Relaxed point defects in S3ScIn (P3m1)

Each is one defect in a periodic cell, named by the atoms that it adds and removes. Nearby atoms may have rearranged, and its site needn't be the most stable one. Unless it was free, the lattice is the bulk crystal's, which may come from another functional.

In in place of one S atom (In11S29Sc10, charge -3), relaxed in r2SCAN+rVV10:
50
Lattice="9.5941 -3.3235 0 5.7565 3.3235 -9.1827 3.8376 6.647 9.1827" pbc="T T T"
Sc 11.554 2.219 -8
Sc 7.672 2.273 -7.997
S 13.386 1.115 -6.568
S 7.686 4.399 -6.562
S 9.584 1.137 -6.498
In 9.597 1.159 -4.078
In 5.743 1.203 -4.023
In 13.861 1.331 -4.022
In 15.376 3.915 -3.966
In 11.604 4.377 -4.017
In 7.281 4.655 -4.005
S 9.56 -1.064 -2.954
S 11.523 2.143 -3.01
S 7.704 2.209 -3.004
S 9.643 5.402 -2.973
S 3.799 2.214 -2.95
S 13.491 5.519 -2.941
In 5.751 5.483 -1.627
S 3.861 0.005 -0.041
S 7.67 0.043 -0.048
S 11.548 0.027 -0.024
S 9.593 3.381 0.028
S 11.49 6.634 0.024
S 15.309 6.625 -0.026
S 13.477 3.297 0.168
S 5.777 3.408 0.165
S 7.595 6.62 0.16
Sc 9.591 -1.108 1.192
Sc 17.263 5.64 1.237
Sc 3.773 2.165 1.255
Sc 7.735 2.173 1.274
Sc 11.431 2.173 1.265
Sc 9.603 5.55 1.285
Sc 13.412 5.593 1.254
Sc 5.725 5.543 1.612
S 5.763 1.098 2.718
S 9.573 1.121 2.661
S 9.578 7.793 2.724
S 3.752 4.395 2.842
S 11.507 4.448 2.752
S 15.323 4.51 2.825
S 7.711 4.429 2.853
In 11.499 4.406 5.172
In 3.724 4.31 5.287
In 7.662 4.39 5.284
In 15.336 4.431 5.252
S 9.597 5.587 6.228
S 11.474 2.256 6.262
S 5.688 5.507 6.259
S 13.415 3.31 9.123

In in place of one S atom (In11S29Sc10, charge +2, atomic moments summing to 0.6 μB), relaxed in r2SCAN+rVV10:
50
Lattice="9.5941 -3.3235 0 5.7565 3.3235 -9.1827 3.8376 6.647 9.1827" pbc="T T T"
Sc 7.659 2.201 -7.982
Sc 11.502 2.274 -8.019
S 13.432 1.155 -6.572
S 9.598 1.132 -6.483
S 7.578 4.448 -6.406
In 13.52 1.429 -4.169
In 15.085 4.164 -4.158
In 5.732 1.132 -4.105
In 9.579 1.071 -4.062
In 11.407 4.446 -4.062
In 7.59 4.461 -3.964
S 7.656 2.199 -2.951
S 11.487 2.223 -2.955
S 3.932 2.469 -3.029
S 9.506 -1.143 -2.934
S 13.352 5.474 -2.906
S 9.54 5.566 -2.886
In 5.969 5.406 -1.458
S 11.565 -0.012 -0.057
S 7.657 0.052 -0.082
S 3.797 0.055 -0.005
S 13.669 3.228 -0.029
S 9.656 3.303 -0.035
S 11.564 6.617 -0.017
S 15.377 6.677 -0.038
S 5.77 3.418 0.099
S 7.647 6.554 0.071
Sc 9.572 -1.104 1.093
Sc 7.77 2.179 1.202
Sc 11.556 2.153 1.168
Sc 9.729 5.456 1.244
Sc 13.509 5.607 1.214
Sc 17.282 5.613 1.193
Sc 3.753 2.184 1.28
Sc 5.812 5.531 1.682
S 9.646 1.081 2.626
S 5.774 1.146 2.699
S 11.623 4.369 2.683
S 9.575 7.72 2.657
S 3.801 4.402 2.809
S 7.799 4.365 2.82
S 15.393 4.519 2.805
In 11.434 4.343 5.115
In 7.658 4.401 5.247
In 3.765 4.482 5.244
In 15.39 4.553 5.25
S 11.26 2.069 6.169
S 9.59 5.574 6.238
S 5.739 5.598 6.264
S 3.841 6.616 9.117

In in place of one S atom (In11S29Sc10, charge +4, atomic moments summing to 0.7 μB), loosely relaxed in r2SCAN+rVV10:
50
Lattice="9.5941 -3.3235 0 5.7565 3.3235 -9.1827 3.8376 6.647 9.1827" pbc="T T T"
Sc 11.651 2.373 -7.893
Sc 8.059 2.118 -7.643
S 7.656 4.484 -6.6
S 13.606 1.198 -6.476
S 9.837 1.132 -6.205
In 7.799 4.418 -4.165
In 11.557 4.425 -4.111
In 13.503 1.111 -4.031
In 5.859 1.134 -3.941
In 9.699 1.116 -3.731
S 15.482 2.302 -3.1
S 13.563 5.532 -3.113
S 9.661 5.546 -2.99
S 7.739 2.311 -2.86
S 11.679 2.291 -2.864
S 3.948 2.265 -2.843
S 9.6 -1.141 -2.724
In 15.486 4.566 -1.207
S 11.546 0.045 -0.105
S 7.732 0.053 -0.069
S 5.763 3.478 -0.084
S 9.678 3.49 -0.102
S 3.902 -0.053 0.043
S 13.579 3.458 0.076
S 11.671 6.738 0.134
S 7.722 6.84 0.22
S 15.483 6.613 0.272
Sc 7.686 2.366 1.032
Sc 3.88 2.247 1.125
Sc 11.552 2.293 1.065
Sc 9.653 -0.781 1.253
Sc 9.724 5.583 1.265
Sc 5.778 5.459 1.403
Sc 13.415 5.586 1.497
Sc 17.085 5.427 1.833
S 9.615 1.34 2.5
S 5.837 1.236 2.655
S 3.779 4.421 2.656
S 11.511 4.404 2.749
S 7.773 4.453 2.713
S 9.715 7.844 2.799
S 15.232 4.325 3.034
In 9.699 1.124 4.839
In 3.997 4.418 5.06
In 7.76 4.511 5.132
In 11.591 4.508 5.163
In 15.41 4.405 5.483
S 11.592 2.201 6.083
S 9.664 5.549 6.304
S 5.823 5.438 6.378

In in place of one S atom (In11S29Sc10, charge -2, atomic moments summing to 0.6 μB), relaxed in r2SCAN+rVV10:
50
Lattice="9.5941 -3.3235 0 5.7565 3.3235 -9.1827 3.8376 6.647 9.1827" pbc="T T T"
Sc 7.665 2.238 -7.995
Sc 11.547 2.209 -7.982
S 9.576 1.115 -6.489
S 13.402 1.091 -6.541
S 7.646 4.369 -6.518
In 5.726 1.22 -4.065
In 9.531 1.169 -4.071
In 15.403 3.878 -4.077
In 13.694 1.48 -4.008
In 11.602 4.398 -4.005
In 7.453 4.799 -3.985
S 7.648 2.334 -3.052
S 9.534 -1.062 -2.951
S 3.835 2.344 -2.998
S 13.565 5.461 -2.971
S 11.423 2.185 -2.945
S 9.716 5.505 -2.907
In 5.753 5.318 -1.583
S 3.852 0.004 -0.017
S 7.659 0.026 -0.049
S 11.553 -0.004 -0.021
S 9.585 3.347 0.013
S 11.498 6.615 0.013
S 15.314 6.627 -0.02
S 13.512 3.264 0.134
S 7.565 6.577 0.132
S 5.756 3.367 0.204
Sc 9.578 -1.127 1.179
Sc 11.451 2.161 1.236
Sc 13.42 5.576 1.245
Sc 17.251 5.61 1.228
Sc 3.747 2.141 1.294
Sc 7.73 2.156 1.274
Sc 9.602 5.515 1.261
Sc 5.726 5.524 1.645
S 9.585 1.11 2.633
S 5.759 1.08 2.74
S 11.512 4.42 2.73
S 9.565 7.753 2.693
S 15.323 4.498 2.825
S 3.743 4.385 2.862
S 7.719 4.403 2.858
In 11.486 4.387 5.155
In 3.79 4.409 5.309
In 7.702 4.376 5.293
In 15.359 4.504 5.255
S 11.424 2.215 6.241
S 9.619 5.622 6.226
S 5.76 5.57 6.275
S 13.408 3.291 9.124
